Relaxed structures from a DFT study of interstitial F in amorphous In-Ga-Zn oxide (In:Ga:Zn = 5:1:3)

They can include metastable forms and reference structures, such as a clean host or a free molecule. Learned potentials proposed many of the starting structures, and made any amorphous part.

A periodic cell (FGa8In40O96Zn24, charge -1), relaxed in r2SCAN:
169
Lattice="12.8931 0 0 0 12.8931 0 0 0 12.8931" pbc="T T T"
O 7.605 3.099 0.108
O 4.157 10.068 0.127
O 7.278 10.741 0.198
Zn 9.216 1.948 0.334
O 5.82 7.911 0.326
O 12.06 8.449 0.515
In 1.452 4.68 0.696
In 6.21 1.637 0.935
O 4.258 2.595 0.87
O 9.025 8.496 0.909
O 12.43 2.999 1.016
O 3.282 5.792 1.029
O 1.254 0.794 1.23
In 3.82 7.837 1.152
O 8.252 0.645 1.417
Zn 0.6 7.651 1.403
O 9.609 5.626 1.518
Zn 0.98 11.722 1.504
O 6.162 5.439 1.623
O 12.695 5.795 1.614
Zn 7.132 8.881 1.626
In 10.86 9.804 1.715
Zn 4.473 11.211 1.676
In 7.947 4.279 1.863
O 5.496 12.816 1.861
Zn 2.843 1.734 1.982
O 9.634 2.906 2.029
In 7.503 11.689 2.119
In 4.412 4.308 2.18
Ga 12.72 1.643 2.324
O 2.296 3.611 2.349
In 11.188 4.332 2.295
Ga 9.389 7.251 2.262
O 2.054 8.089 2.491
O 2.669 11.244 2.543
O 5.982 10.198 2.559
O 12.616 10.733 2.594
O 11.346 0.476 2.728
O 6.343 2.902 2.788
O 9.29 10.675 2.827
O 4.674 7.852 3.091
O 7.848 7.779 3.163
O 10.733 8.073 3.223
In 9.319 1.153 3.302
O 12.396 3.045 3.636
In 6.22 6.516 3.555
O 3.762 1.377 3.712
In 1.482 9.785 3.69
F 1.056 0.964 3.762
Zn 1.218 4.048 3.84
Zn 5.544 0.476 3.939
O 7.746 5.071 3.881
O 7.405 12.884 3.961
O 4.478 5.295 4.142
O 10.73 5.326 4.192
In 2.927 7.001 4.202
Zn 9.393 9.311 4.35
In 11.723 11.939 4.331
In 2.738 12.475 4.27
In 5.206 9.599 4.419
O 1.179 5.818 4.517
In 12.184 6.797 4.452
In 7.02 3.223 4.799
O 0.359 8.508 4.779
O 9.019 2.573 4.868
O 3.174 9.109 4.929
O 4.629 11.627 4.928
Zn 8.916 6.022 5.042
O 1.021 11.414 5.025
O 9.823 12.86 5.025
O 7.337 9.955 5.159
O 10.833 10.275 5.303
Zn 12.887 2.293 5.518
Zn 10.347 3.864 5.461
O 1.673 3.241 5.593
O 5.958 7.618 5.623
In 3.588 2.325 5.678
In 8.075 11.834 5.656
O 5.708 1.808 5.763
O 12.226 0.523 5.929
O 8.945 7.782 5.903
O 2.876 0.421 6.229
O 3.102 6.669 6.348
O 6.681 4.577 6.356
In 5.02 5.828 6.443
Ga 7.344 8.598 6.413
In 12.241 9.25 6.433
Zn 1.99 4.988 6.567
O 11.841 7.043 6.56
O 9.446 5.083 6.738
In 10.28 1.078 6.763
O 11.478 2.977 6.782
Zn 2.888 8.602 6.803
O 3.848 3.976 6.931
In 0.966 12.516 6.921
In 4.31 11.853 7.093
O 6.505 12.111 7.131
O 9.172 11.843 7.525
O 4.306 9.748 7.613
O 8.552 2.016 7.663
In 9.954 7.012 7.654
O 1.158 8.67 7.693
O 12.544 11.017 7.659
In 6.47 1.299 7.754
In 7.934 4.314 7.996
O 7.429 9.221 8.133
Zn 11.914 4.217 8.161
O 0.861 5.128 8.185
O 10.953 8.797 8.326
O 2.355 11.663 8.332
O 1.11 1.208 8.367
In 12.891 7.06 8.476
O 4.611 0.542 8.58
Ga 4.603 3.957 8.625
O 5.221 5.711 8.56
In 10.663 10.858 8.593
O 10.949 0.747 8.91
O 6.24 3.143 8.925
O 8.354 6.341 8.949
In 7.527 11.265 8.889
O 11.184 5.798 9.024
Zn 2.756 0.637 9.228
In 1.056 10.202 9.176
Ga 12.592 1.44 9.406
Ga 4.446 9.681 9.417
Zn 7.244 7.839 9.538
O 7.3 0.386 9.63
In 9.08 1.46 9.724
O 3.285 3.295 9.687
O 12.524 3.239 9.877
O 8.707 3.58 9.966
In 1.534 4.424 10.138
O 2.641 6.29 10.183
Zn 4.555 6.363 10.242
O 5.294 8.207 10.221
O 5.638 10.991 10.168
O 0.348 8.226 10.286
O 2.818 9.774 10.34
O 12.145 10.766 10.309
O 9.383 11.434 10.265
Zn 5.388 0.209 10.434
In 9.685 5.439 10.557
O 3.172 0.68 11.14
In 6.871 3.643 11.096
O 7.865 8.937 11.06
O 12.743 0.82 11.228
Ga 1.574 7.242 11.281
O 5.139 4.797 11.449
In 11.616 9.033 11.448
In 11.116 12.319 11.386
O 10.479 7.274 11.465
O 5.753 1.759 11.605
O 10.141 1.359 11.652
In 3.8 2.698 11.678
O 7.826 5.807 11.713
In 11.951 2.813 11.911
O 0.572 5.8 11.87
In 5.97 9.59 11.885
Zn 8.781 10.488 11.935
O 1.76 3.334 11.991
Zn 1.582 0.365 12.14
O 10.787 4.488 12.065
Ga 2.547 10.06 12.142
Zn 8.643 7.52 12.197
O 1.31 11.308 12.524
O 10.625 10.716 12.646
Zn 6.107 6.047 12.67
Zn 11.629 6.161 12.713
O 2.133 8.284 12.678

A periodic cell (FGa8In40O96Zn24, charge -1), relaxed in HSE06:
169
Lattice="12.8931 0 0 0 12.8931 0 0 0 12.8931" pbc="T T T"
O 7.584 3.096 0.118
O 4.173 10.091 0.114
O 7.279 10.716 0.222
Zn 9.192 1.936 0.344
O 5.808 7.918 0.328
O 12.109 8.533 0.543
In 1.476 4.688 0.683
O 4.259 2.603 0.87
O 9.054 8.498 0.909
In 6.199 1.648 0.958
O 12.378 2.968 0.994
O 3.28 5.803 1.034
O 1.245 0.8 1.245
In 3.818 7.837 1.152
O 8.241 0.645 1.442
Zn 0.59 7.625 1.418
O 9.601 5.611 1.543
O 12.687 5.77 1.549
Zn 0.994 11.719 1.524
O 6.166 5.431 1.62
Zn 7.143 8.897 1.621
In 10.869 9.826 1.724
Zn 4.476 11.212 1.683
In 7.944 4.272 1.88
O 5.501 12.824 1.867
Zn 2.839 1.749 2
O 9.623 2.906 2.032
In 7.499 11.692 2.132
In 4.41 4.325 2.163
Ga 12.704 1.641 2.317
O 2.301 3.628 2.34
In 11.181 4.325 2.294
Ga 9.397 7.251 2.252
O 2.052 8.107 2.486
O 5.983 10.208 2.578
O 12.609 10.758 2.622
O 2.672 11.242 2.571
O 11.332 0.488 2.764
O 6.338 2.911 2.793
O 9.285 10.668 2.815
O 7.844 7.767 3.139
O 4.671 7.857 3.083
O 10.734 8.066 3.223
In 9.31 1.158 3.317
In 6.214 6.524 3.533
O 12.409 3.053 3.613
O 3.751 1.363 3.73
In 1.475 9.784 3.703
F 1.049 0.962 3.769
Zn 1.225 4.061 3.839
O 7.721 5.08 3.884
Zn 5.543 0.46 3.958
O 7.41 12.869 3.971
O 4.477 5.313 4.118
O 10.739 5.324 4.192
In 2.927 7.003 4.188
Zn 9.41 9.316 4.343
In 11.723 11.952 4.348
In 2.734 12.469 4.288
O 1.166 5.854 4.439
In 5.2 9.597 4.418
In 12.177 6.802 4.468
O 8.99 2.59 4.843
In 7.004 3.231 4.797
O 0.333 8.523 4.779
O 3.173 9.093 4.925
O 4.616 11.614 4.946
Zn 8.913 6.026 5.025
O 1.031 11.413 5.038
O 9.817 12.882 5.055
O 7.335 9.965 5.167
O 10.841 10.288 5.301
Zn 12.884 2.297 5.5
Zn 10.32 3.861 5.469
O 1.677 3.254 5.59
O 5.96 7.619 5.618
In 3.578 2.309 5.685
In 8.084 11.834 5.666
O 5.702 1.813 5.765
O 12.234 0.521 5.941
O 8.941 7.782 5.902
O 2.875 0.416 6.242
O 3.101 6.65 6.327
O 6.66 4.564 6.357
In 5.019 5.826 6.425
Ga 7.345 8.603 6.403
In 12.232 9.251 6.434
Zn 2.018 4.966 6.611
O 11.84 7.037 6.56
O 9.414 5.083 6.732
In 10.298 1.078 6.784
O 11.475 2.982 6.774
Zn 2.883 8.589 6.801
O 3.85 3.957 6.929
In 0.961 12.501 6.929
In 4.315 11.849 7.094
O 6.513 12.123 7.128
O 9.177 11.805 7.531
In 9.951 6.995 7.634
O 4.29 9.759 7.627
In 6.474 1.299 7.744
O 8.556 2.009 7.656
O 1.146 8.659 7.695
O 12.532 11.005 7.668
In 7.909 4.328 7.994
O 7.423 9.232 8.122
Zn 11.937 4.205 8.176
O 0.863 5.143 8.211
O 10.949 8.779 8.296
O 2.34 11.645 8.326
O 1.102 1.174 8.381
O 5.219 5.705 8.532
In 12.869 7.064 8.48
O 4.619 0.522 8.581
Ga 4.609 3.954 8.618
In 10.655 10.817 8.597
O 10.937 0.781 8.914
O 6.238 3.132 8.912
O 8.356 6.348 8.94
In 7.533 11.271 8.874
O 11.17 5.794 9.009
Zn 2.755 0.589 9.231
In 1.051 10.188 9.168
Ga 12.594 1.434 9.416
Ga 4.448 9.69 9.426
Zn 7.255 7.864 9.532
O 7.319 0.388 9.617
In 9.072 1.488 9.711
O 3.302 3.324 9.707
O 12.549 3.227 9.894
O 8.674 3.592 9.96
In 1.552 4.436 10.157
O 2.659 6.295 10.176
Zn 4.571 6.363 10.222
O 5.297 8.219 10.221
O 5.658 10.986 10.171
O 0.354 8.224 10.284
O 2.815 9.794 10.338
O 12.14 10.749 10.31
O 9.385 11.408 10.257
Zn 5.422 0.21 10.421
In 9.669 5.454 10.539
O 3.132 0.685 11.144
In 6.862 3.632 11.105
O 7.867 8.933 11.072
O 12.707 0.804 11.231
Ga 1.601 7.256 11.264
O 5.183 4.826 11.437
In 11.086 12.309 11.361
O 10.529 7.278 11.471
In 11.655 9.043 11.486
O 10.111 1.35 11.644
O 5.742 1.758 11.608
In 3.79 2.666 11.677
O 7.865 5.826 11.717
O 0.611 5.802 11.845
In 11.905 2.789 11.901
In 5.976 9.584 11.888
Zn 8.783 10.478 11.949
O 1.791 3.353 12
O 10.779 4.476 12.007
Ga 2.562 10.065 12.142
Zn 1.551 0.354 12.153
Zn 8.69 7.532 12.193
O 1.328 11.302 12.548
O 10.625 10.732 12.646
Zn 6.149 6.06 12.672
Zn 11.663 6.106 12.653
O 2.169 8.284 12.66
